Relaxed structures: Pna21 ZnGeN2(010) on P4/nmm WO3(001)

1 cell of ZnGeN2(010) on 1 of WO3(001), with [100] along [100]; the film is strained by +2.3% and −2.5% in the plane and +0.5% along its normal. The learned potential PET-MAD placed the film on the substrate, for up to three pairs of terminations. DFT then relaxed up to 6 Å on each side of the interface, with the rest of the substrate held and the rest of the film rigid, and the same atoms of each slab alone.

The interface (12 Ge, 24 N, 36 O, 12 W and 12 Zn atoms), relaxed in r2SCAN+rVV10:
96
Lattice="5.3025 0 0 0 5.3025 0 0 0 56" pbc="T T F"
O 0 2.65 6.636
W 0.006 2.653 8.321
O 1.351 1.299 8.596
O 3.949 1.298 8.598
O 1.346 4.006 8.586
O 3.942 3.998 8.586
W 2.656 0.001 9.012
O 5.3 2.655 10.644
O 2.653 5.3 10.73
W 0 2.651 12.398
O 1.326 1.326 12.655
O 3.977 1.326 12.655
O 1.326 3.977 12.655
O 3.977 3.977 12.655
W 2.651 0 12.912
O 0 2.651 14.566
O 2.651 0 14.665
W 0 2.651 16.319
O 1.326 1.326 16.575
O 3.977 1.326 16.575
O 1.326 3.977 16.575
O 3.977 3.977 16.575
W 2.651 0 16.832
O 0 2.651 18.486
O 2.651 0 18.585
W 0 2.651 20.239
O 1.326 1.326 20.496
O 3.977 1.326 20.496
O 1.326 3.977 20.496
O 3.977 3.977 20.496
W 2.651 0 20.752
O 0 2.651 22.406
O 2.651 0 22.505
W 0 2.651 24.16
O 1.326 1.326 24.416
O 3.977 1.326 24.416
O 1.326 3.977 24.416
O 3.977 3.977 24.416
W 2.663 5.301 24.674
O 5.163 2.67 26.327
O 2.731 5.287 26.455
W 0.073 2.636 28.037
O 1.302 1.315 28.235
O 1.336 3.946 28.249
O 3.991 1.347 28.511
O 4.026 3.946 28.617
W 2.736 5.281 28.568
O 2.314 0.049 30.273
N 1.407 2.64 31.364
N 4.956 0.158 31.63
Ge 1.317 0.882 31.653
Zn 5.071 3.544 31.692
Zn 2.242 3.432 33.01
N 2.303 0.18 33.056
Ge 4.049 0.766 33.109
N 4.096 2.65 33.217
N 4.788 0.003 34.648
Zn 1.362 0.784 34.749
Ge 4.856 3.434 34.732
N 1.31 2.844 34.807
N 3.955 2.835 36.246
Zn 4.015 0.78 36.332
Ge 2.202 3.426 36.332
N 2.14 5.3 36.432
Ge 1.398 0.771 37.944
N 1.46 2.649 37.851
N 4.948 0.185 38.046
Zn 4.885 3.426 37.953
N 2.297 0.184 39.464
Ge 4.049 0.769 39.567
Zn 2.235 3.425 39.555
N 4.111 2.647 39.657
N 4.792 5.299 41.079
Zn 1.365 0.78 41.177
Ge 4.856 3.425 41.167
N 1.307 2.838 41.269
N 3.957 2.84 42.688
Zn 4.017 0.782 42.781
Ge 2.204 3.425 42.789
N 2.14 5.3 42.882
N 1.46 2.649 44.3
Ge 1.398 0.771 44.394
Zn 4.885 3.426 44.403
N 4.948 0.185 44.495
N 2.288 0.192 45.922
Ge 4.046 0.776 46.003
Zn 2.252 3.438 45.963
N 4.125 2.653 46.104
N 4.784 0.003 47.527
Ge 4.871 3.433 47.626
Zn 1.327 0.785 47.693
N 1.304 2.821 47.74
Ge 2.373 3.655 48.971
Zn 3.792 0.91 49.053
N 3.964 2.825 49.126
N 2.118 0.027 49.364

The strained slab of Pna21 ZnGeN2(010) alone (12 Ge, 24 N and 12 Zn atoms), relaxed in r2SCAN+rVV10:
48
Lattice="5.3025 0 0 0 5.3025 0 0 0 32" pbc="T T F"
N 1.483 2.677 7.009
N 4.947 0.167 7.248
Zn 5.1 3.547 7.301
Ge 1.242 0.993 7.381
N 2.304 0.164 8.635
Ge 4.04 0.775 8.74
Zn 2.279 3.432 8.666
N 4.12 2.646 8.85
N 4.785 5.298 10.27
Zn 1.354 0.779 10.395
N 1.321 2.834 10.447
Ge 4.868 3.421 10.364
N 3.966 2.829 11.879
Zn 4.023 0.774 11.967
Ge 2.213 3.414 11.969
N 2.148 5.291 12.064
N 1.467 2.64 13.482
Ge 1.405 0.762 13.575
Zn 4.893 3.417 13.585
N 4.955 0.176 13.677
N 2.305 0.175 15.096
Ge 4.056 0.76 15.199
Zn 2.242 3.416 15.186
N 4.119 2.638 15.288
N 4.799 5.29 16.711
Zn 1.373 0.771 16.809
Ge 4.863 3.416 16.798
N 1.314 2.829 16.901
N 3.965 2.83 18.319
Zn 4.025 0.773 18.413
Ge 2.212 3.416 18.421
N 2.148 5.291 18.513
N 1.467 2.64 19.931
Ge 1.405 0.762 20.025
Zn 4.893 3.417 20.034
N 4.955 0.176 20.126
N 2.295 0.183 21.553
Ge 4.053 0.767 21.635
Zn 2.259 3.429 21.594
N 4.133 2.644 21.735
N 4.792 5.297 23.159
Zn 1.335 0.776 23.324
Ge 4.879 3.424 23.258
N 1.312 2.812 23.372
Ge 2.381 3.646 24.603
Zn 3.799 0.901 24.685
N 3.972 2.816 24.757
N 2.126 0.018 24.996

The interface (12 Ge, 24 N, 36 O, 12 W and 12 Zn atoms), relaxed in r2SCAN+rVV10:
96
Lattice="5.3025 0 0 0 5.3025 0 0 0 56" pbc="T T F"
O 0 2.65 6.519
W 0.006 2.653 8.203
O 1.351 1.299 8.478
O 3.949 1.298 8.48
O 1.346 4.006 8.468
O 3.942 3.998 8.468
W 2.656 0.001 8.894
O 5.3 2.655 10.526
O 2.653 5.3 10.612
W 0 2.651 12.281
O 1.326 1.326 12.537
O 3.977 1.326 12.537
O 1.326 3.977 12.537
O 3.977 3.977 12.537
W 2.651 0 12.794
O 0 2.651 14.448
O 2.651 0 14.547
W 0 2.651 16.201
O 1.326 1.326 16.458
O 3.977 1.326 16.458
O 1.326 3.977 16.458
O 3.977 3.977 16.458
W 2.651 0 16.714
O 0 2.651 18.368
O 2.651 0 18.467
W 0 2.651 20.121
O 1.326 1.326 20.378
O 3.977 1.326 20.378
O 1.326 3.977 20.378
O 3.977 3.977 20.378
W 2.651 0 20.635
O 0 2.651 22.289
O 2.651 0 22.388
W 0 2.651 24.042
O 1.326 1.326 24.298
O 3.977 1.326 24.298
O 1.326 3.977 24.298
O 3.977 3.977 24.298
W 2.648 5.301 24.574
O 0.028 2.672 26.208
O 2.629 5.291 26.341
W 5.286 2.639 27.926
O 1.281 1.33 28.325
O 3.973 1.346 28.276
O 3.98 3.957 28.3
O 1.289 3.942 28.41
W 2.631 5.287 28.521
O 2.737 0.064 30.271
N 0.093 5.298 31.566
N 3.6 2.479 31.725
Ge 3.76 0.674 31.761
Zn 0.024 3.41 31.79
Zn 1.013 0.621 33.187
Ge 2.825 3.256 33.205
N 2.867 5.135 33.156
N 1.081 2.666 33.335
Zn 3.669 0.621 34.841
N 3.725 2.681 34.753
Ge 0.176 3.263 34.859
N 0.246 5.141 34.941
Ge 0.994 0.615 36.444
N 0.929 2.487 36.361
N 2.746 0.025 36.547
Zn 2.804 3.272 36.458
N 0.094 0.027 37.965
Ge 3.643 0.612 38.067
Zn 0.154 3.272 38.059
N 3.579 2.488 38.159
N 2.899 5.139 39.578
Zn 1.022 0.613 39.68
Ge 2.837 3.261 39.671
N 1.085 2.675 39.772
N 3.736 2.674 41.191
Zn 3.674 0.613 41.282
Ge 0.185 3.26 41.294
N 0.248 5.137 41.383
N 0.928 2.487 42.806
Ge 0.992 0.612 42.894
Zn 2.804 3.27 42.904
N 2.746 0.025 42.996
N 0.094 0.027 44.414
Ge 3.643 0.612 44.516
Zn 0.154 3.272 44.508
N 3.579 2.488 44.609
N 2.906 5.147 46.033
Zn 1.028 0.627 46.089
Ge 2.839 3.271 46.11
N 1.082 2.687 46.212
N 3.737 2.684 47.644
Zn 3.71 0.63 47.788
Ge 0.179 3.251 47.753
N 0.231 5.13 47.844
Ge 1.28 0.712 49.06
N 0.979 2.468 49.215
Zn 2.685 3.444 49.206
N 2.822 0.011 49.508

The strained slab of Pna21 ZnGeN2(010) alone (12 Ge, 24 N and 12 Zn atoms), relaxed in r2SCAN+rVV10:
48
Lattice="5.3025 0 0 0 5.3025 0 0 0 32" pbc="T T F"
N 0.151 0.012 6.972
N 3.611 2.464 7.272
Zn 0.02 3.437 7.273
Ge 3.899 0.703 7.404
N 2.856 5.124 8.644
Zn 1.03 0.625 8.69
Ge 2.805 3.245 8.73
N 1.059 2.668 8.843
N 3.703 2.677 10.276
Zn 3.652 0.62 10.38
Ge 0.157 3.261 10.372
N 0.225 5.136 10.447
N 0.902 2.481 11.877
Ge 0.963 0.607 11.958
Zn 2.776 3.266 11.981
N 2.717 0.018 12.064
N 0.065 0.02 13.483
Ge 3.614 0.605 13.584
Zn 0.125 3.265 13.576
N 3.55 2.481 13.677
N 2.87 5.132 15.095
Zn 0.993 0.606 15.197
Ge 2.808 3.254 15.188
N 1.056 2.668 15.29
N 3.707 2.667 16.709
Zn 3.645 0.606 16.799
Ge 0.156 3.252 16.812
N 0.219 5.13 16.901
N 0.899 2.479 18.324
Ge 0.963 0.605 18.411
Zn 2.775 3.262 18.422
N 2.717 0.018 18.514
N 0.065 0.02 19.932
Ge 3.614 0.605 20.034
Zn 0.125 3.265 20.026
N 3.55 2.481 20.126
Zn 1 0.62 21.607
Ge 2.81 3.264 21.627
N 2.877 5.139 21.551
N 1.053 2.679 21.729
N 3.708 2.677 23.161
Zn 3.681 0.623 23.305
Ge 0.15 3.244 23.27
N 0.202 5.123 23.361
Ge 1.251 0.705 24.578
N 0.95 2.461 24.733
Zn 2.656 3.436 24.723
N 2.793 0.004 25.025
